Relaxed crystal structures

MgHgZn2Te4 (I-4), relaxed in r2SCAN+rVV10:
{"group": "I-4", "cell": {"a": 6.308, "c": 12.431}, "sites": [["Mg", "2a", 0, 0, 0], ["Hg", "2c", 0, 0.5, 0.25], ["Zn", "2b", 0, 0, 0.5], ["Zn", "2d", 0, 0.5, 0.75], ["Te", "8g", 0.2464, 0.2726, 0.8767]]}

HgCdZn2Te4 (I-4), relaxed in r2SCAN+rVV10:
{"group": "I-4", "cell": {"a": 6.316, "c": 12.499}, "sites": [["Cd", "2a", 0, 0, 0], ["Hg", "2c", 0, 0.5, 0.25], ["Zn", "2b", 0, 0, 0.5], ["Zn", "2d", 0, 0.5, 0.75], ["Te", "8g", 0.2492, 0.2752, 0.8753]]}

HgZn2BeTe4 (I-42m), relaxed in r2SCAN+rVV10:
{"group": "I-42m", "cell": {"a": 6.11, "c": 11.957}, "sites": [["Be", "2a", 0, 0, 0], ["Hg", "2b", 0, 0, 0.5], ["Zn", "4d", 0, 0.5, 0.25], ["Te", "8i", 0.2242, 0.2242, 0.1249]]}

Ag2HgSiTe4 (I-4), relaxed in r2SCAN+rVV10:
{"group": "I-4", "cell": {"a": 6.361, "c": 12.276}, "sites": [["Ag", "2a", 0, 0, 0], ["Hg", "2c", 0, 0.5, 0.25], ["Si", "2b", 0, 0, 0.5], ["Ag", "2d", 0, 0.5, 0.75], ["Te", "8g", 0.2631, 0.2727, 0.8832]]}

HgZn2BeTe4 (P-4m2), relaxed in r2SCAN+rVV10:
{"group": "P-4m2", "cell": {"a": 4.273, "c": 12.331}, "sites": [["Be", "1a", 0, 0, 0], ["Hg", "1d", 0, 0, 0.5], ["Zn", "2f", 0.5, 0.5, 0.2313], ["Te", "2g", 0, 0.5, 0.1061], ["Te", "2g", 0, 0.5, 0.6461]]}

HgZnBe2Te4 (P2221), relaxed in r2SCAN+rVV10:
{"group": "P222_1", "cell": {"a": 11.753, "b": 6.002, "c": 5.99}, "sites": [["Hg", "2a", 0.8723, 0, 0], ["Zn", "2b", 0.6214, 0.5, 0], ["Be", "2a", 0.3789, 0, 0], ["Be", "2b", 0.1295, 0.5, 0], ["Te", "2c", 0, 0.301, 0.25], ["Te", "2d", 0.5, 0.2214, 0.25], ["Te", "4e", 0.2589, 0.2594, 0.7884]]}
